Relaxed structures from a DFT study of these cases, among others:
- the reaction LaH2* + F* + H2(g) → LaH3* + HF(g) at a top La atom (originally bonded to 9 F) on LaF3(0001)
- the reaction LaH3* → La vacancy + LaH3(g) at a top La atom (originally bonded to 9 F) on LaF3(0001)
- the reaction La* + 3 F* → La vacancy + LaF3(g) at a top La atom (originally bonded to 9 F) on LaF3(0001)
- the reaction La* + 3 F* + 3 H2(g) → La vacancy + LaH3(g) + 3 HF(g) at a top La atom (originally bonded to 9 F) on LaF3(0001)
- the etch reaction LaF3(s) + 3 H2(g) → LaH3(g) + 3 HF(g) of bulk LaF3 (P-3c1)
- the reaction LaH2* + F* + SiH4(g) → LaH3* + SiH3F(g) at a top La atom (originally bonded to 9 F) on LaF3(0001)
- the reaction La* + 3 F* + 3 SiH4(g) → La vacancy + LaH3(g) + 3 SiH3F(g) at a top La atom (originally bonded to 9 F) on LaF3(0001)
- a top La atom (originally bonded to 9 F) carrying 2 H (the surface has 2 F fewer) on LaF3(0001)

They can include metastable forms and reference structures, such as a clean host or a free molecule. Learned potentials proposed many of the starting structures, and made any amorphous part.

A slab (F78H3La27), relaxed in r2SCAN+rVV10 with the first 24 atoms held:
108
Lattice="12.3864 0 0 6.1932 10.727 0 0 0 30" pbc="T T F"
F 9.851 0.834 6.003
F 6.738 0.966 6.004
F 1.99 1.778 6.003
F 3.66 4.408 6.004
F 12.938 4.535 6
F 8.18 5.353 6.004
F 9.845 7.982 6
F 6.738 8.114 6.003
F 14.376 8.937 6
F 10.323 3.577 6.57
F 16.513 7.152 6.57
F 10.322 10.725 6.57
F 0 0 7.025
F 6.193 3.575 7.03
F 12.386 7.151 7.018
La 8.314 2.275 7.205
La 4.007 2.389 7.205
La 12.455 2.486 7.204
La 14.505 5.848 7.205
La 10.198 5.968 7.205
La 6.259 6.062 7.205
La 8.312 9.424 7.204
La 16.392 9.543 7.204
La 12.455 9.638 7.205
F 8.257 0.002 8.03
F 2.072 3.572 8.032
F 8.253 7.151 8.031
F 2.29 0.918 8.399
F 5.839 1.139 8.401
F 10.447 1.535 8.414
F 8.49 4.491 8.411
F 12.036 4.711 8.408
F 4.254 5.093 8.401
F 14.675 8.065 8.402
F 5.838 8.284 8.409
F 10.449 8.664 8.399
F 8.06 2.2 9.609
F 12.654 2.333 9.606
F 4.062 2.629 9.646
F 14.266 5.757 9.602
F 6.451 5.878 9.604
F 10.242 6.214 9.603
F 8.069 9.338 9.611
F 12.648 9.467 9.606
F 16.434 9.804 9.602
F 16.515 7.164 10.331
F 10.32 10.723 10.286
F 10.32 3.575 10.37
La 2.121 1.193 10.832
La 6.149 1.16 10.835
La 10.292 1.224 10.847
La 12.374 4.726 10.843
La 4.105 4.823 10.827
La 8.291 4.767 10.843
La 6.173 8.311 10.84
La 10.298 8.375 10.827
La 14.493 8.353 10.831
F 0.006 0 11.035
F 12.389 7.157 11.025
F 6.169 3.571 11.07
F 8.255 7.157 11.248
F 8.24 0.002 11.259
F 2.085 3.568 11.265
F 14.686 6.141 12.047
H 4.151 1.926 12.071
F 12.123 2.492 12.064
F 8.468 2.558 12.069
F 10.361 5.682 12.056
F 5.92 6.085 12.052
F 16.552 9.249 12.052
F 12.045 9.69 12.056
F 8.569 9.75 12.067
F 4.099 4.438 13.212
F 6.488 8.478 13.248
F 14.198 8.521 13.237
F 10.279 0.897 13.257
F 6.395 1.313 13.279
F 1.87 1.37 13.262
F 12.652 4.888 13.257
F 8.025 4.962 13.256
F 10.299 8.081 13.274
F 4.132 7.156 13.648
F 10.315 3.573 13.663
H 4.142 0.013 13.812
La 4.114 2.24 14.402
La 12.261 9.604 14.444
La 8.352 2.434 14.472
La 12.289 2.455 14.468
La 10.307 5.84 14.463
La 6.103 6.038 14.461
La 14.557 6.016 14.455
La 16.505 9.422 14.46
La 8.403 9.614 14.467
F 12.389 0.011 14.844
F 6.192 3.581 14.839
F 8.238 0.004 14.915
F 14.439 3.588 14.92
F 12.382 7.139 14.863
F 8.265 7.158 14.938
H 5.6 0.869 15.628
F 4.143 5.388 15.646
F 2.588 0.886 15.667
F 10.328 1.792 15.672
F 8.768 4.453 15.673
F 11.836 4.467 15.677
F 14.974 8.033 15.661
F 5.65 8.055 15.667
F 10.34 8.964 15.685

A slab (F78H3La27), relaxed in r2SCAN+rVV10 with the first 24 atoms held:
108
Lattice="12.3864 0 0 6.1932 10.727 0 0 0 30" pbc="T T F"
F 9.851 0.834 6.003
F 6.738 0.966 6.004
F 1.99 1.778 6.003
F 3.66 4.408 6.004
F 12.938 4.535 6
F 8.18 5.353 6.004
F 9.845 7.982 6
F 6.738 8.114 6.003
F 14.376 8.937 6
F 10.323 3.577 6.57
F 16.513 7.152 6.57
F 10.322 10.725 6.57
F 0 0 7.025
F 6.193 3.575 7.03
F 12.386 7.151 7.018
La 8.314 2.275 7.205
La 4.007 2.389 7.205
La 12.455 2.486 7.204
La 14.505 5.848 7.205
La 10.198 5.968 7.205
La 6.259 6.062 7.205
La 8.312 9.424 7.204
La 16.392 9.543 7.204
La 12.455 9.638 7.205
F 8.257 -0.001 8.028
F 2.067 3.575 8.028
F 8.255 7.152 8.028
F 2.277 0.916 8.403
F 5.849 1.143 8.405
F 10.451 1.53 8.413
F 8.49 4.485 8.415
F 12.031 4.711 8.412
F 4.257 5.106 8.404
F 14.672 8.065 8.404
F 5.838 8.288 8.406
F 10.454 8.662 8.397
F 8.081 2.18 9.609
F 12.652 2.332 9.608
F 4.047 2.648 9.61
F 14.265 5.755 9.603
F 6.462 5.896 9.602
F 10.236 6.214 9.608
F 8.074 9.332 9.615
F 12.653 9.475 9.617
F 16.429 9.798 9.604
F 4.129 0.001 10.272
F 4.129 7.153 10.333
F 10.322 3.572 10.381
La 2.109 1.193 10.832
La 6.173 1.151 10.833
La 10.295 1.22 10.847
La 12.374 4.728 10.847
La 4.104 4.81 10.828
La 8.297 4.773 10.848
La 6.172 8.299 10.835
La 14.499 8.344 10.835
La 10.299 8.383 10.827
F 6.182 3.572 11.028
F 12.388 7.162 11.026
F 6.202 10.717 11.024
F 2.077 3.57 11.265
F 8.259 7.162 11.262
F 14.439 10.72 11.267
F 5.924 6.071 12.047
F 14.681 6.142 12.048
F 4.165 1.985 12.059
F 12.138 2.469 12.066
F 8.46 2.552 12.067
F 10.369 5.679 12.064
F 16.558 9.244 12.052
F 12.016 9.709 12.075
F 8.591 9.77 12.073
F 4.095 4.469 13.228
F 6.491 8.466 13.237
F 14.193 8.533 13.237
F 10.273 0.891 13.257
F 1.877 1.346 13.302
F 6.414 1.289 13.303
F 12.666 4.869 13.259
F 8.028 4.955 13.261
F 10.288 8.079 13.273
F 16.515 7.158 13.648
F 10.323 3.565 13.662
H 4.129 0.014 13.929
La 4.123 2.256 14.444
La 8.362 2.423 14.475
La 12.298 2.446 14.474
La 10.309 5.836 14.471
La 6.098 6.034 14.457
La 14.561 6.009 14.457
La 16.501 9.42 14.464
La 8.401 9.59 14.468
La 12.253 9.605 14.469
F 6.205 10.724 14.846
F 2.064 3.575 14.94
F 6.203 3.579 14.853
F 8.257 7.137 14.946
F 12.388 7.131 14.852
F 14.437 10.723 14.941
H 2.648 0.856 15.667
H 5.601 0.874 15.666
F 10.34 1.777 15.673
F 8.787 4.435 15.68
F 11.845 4.464 15.678
F 4.146 5.38 15.657
F 14.975 8.022 15.663
F 5.651 8.052 15.662
F 10.336 8.905 15.692

A slab (F78H3La27), relaxed in r2SCAN+rVV10 with the first 24 atoms held:
108
Lattice="12.3864 0 0 6.1932 10.727 0 0 0 30" pbc="T T F"
F 9.851 0.834 6.003
F 6.738 0.966 6.004
F 1.99 1.778 6.003
F 3.66 4.408 6.004
F 12.938 4.535 6
F 8.18 5.353 6.004
F 9.845 7.982 6
F 6.738 8.114 6.003
F 14.376 8.937 6
F 10.323 3.577 6.57
F 16.513 7.152 6.57
F 10.322 10.725 6.57
F 0 0 7.025
F 6.193 3.575 7.03
F 12.386 7.151 7.018
La 8.314 2.275 7.205
La 4.007 2.389 7.205
La 12.455 2.486 7.204
La 14.505 5.848 7.205
La 10.198 5.968 7.205
La 6.259 6.062 7.205
La 8.312 9.424 7.204
La 16.392 9.543 7.204
La 12.455 9.638 7.205
F 14.444 3.57 8.004
F 8.258 7.16 8.007
F 14.457 10.725 8.007
F 2.271 0.895 8.41
F 5.838 1.171 8.413
F 10.476 1.518 8.415
F 8.456 4.473 8.403
F 12.022 4.728 8.416
F 4.286 5.081 8.422
F 14.661 8.049 8.417
F 5.833 8.317 8.41
F 10.468 8.682 8.422
F 8.148 2.119 9.606
F 12.66 2.362 9.619
F 3.94 2.606 9.612
F 14.322 5.679 9.596
F 6.488 6.008 9.603
F 10.151 6.202 9.594
F 8.1 9.323 9.621
F 12.682 9.569 9.597
F 16.399 9.778 9.623
F 4.15 0.013 10.427
F 10.311 3.592 10.395
F 4.118 7.129 10.397
F 6.195 3.583 10.709
La 2.107 1.2 10.835
La 6.213 1.163 10.831
La 10.282 1.234 10.844
La 12.383 4.729 10.836
La 8.284 4.808 10.816
F 12.394 7.151 10.752
La 6.17 8.293 10.834
La 10.289 8.363 10.843
La 14.487 8.365 10.835
La 4.07 4.76 10.865
F 12.379 0 10.957
F 14.422 3.554 11.297
F 8.249 7.187 11.255
F 14.474 10.719 11.266
F 10.491 5.776 12.045
F 14.571 6.177 12.041
F 12.133 9.489 12.05
F 4.301 2.239 12.083
F 12.051 2.451 12.082
F 8.365 2.648 12.077
F 5.897 5.926 12.072
F 16.613 9.208 12.09
F 8.481 9.788 12.087
F 6.67 1.004 13.197
F 8.182 5.302 13.166
F 10.154 0.88 13.286
F 1.87 1.487 13.27
H 3.714 4.484 13.25
F 12.65 4.778 13.292
F 10.182 8.111 13.305
F 6.544 8.35 13.282
F 14.305 8.559 13.297
F 4.198 0.119 13.711
F 10.213 3.581 13.697
F 4.179 7.039 13.715
F 6.186 3.586 14.157
La 10.254 5.859 14.447
La 14.557 5.949 14.429
La 12.328 9.638 14.444
La 8.284 2.306 14.499
La 4.024 2.44 14.477
La 12.215 2.473 14.474
La 6.254 6.033 14.467
La 16.505 9.337 14.484
La 8.426 9.643 14.478
F 12.364 7.154 14.725
F 18.571 10.72 14.769
F 14.321 3.597 15.094
F 8.323 7.247 15.117
F 14.492 10.616 15.105
F 8.388 4.495 15.549
H 4.255 4.947 15.472
H 5.921 1.24 15.579
F 2.583 0.911 15.698
F 10.31 1.816 15.714
F 11.688 4.49 15.709
F 15.03 7.876 15.713
F 5.645 8.003 15.714
F 10.426 9.096 15.716
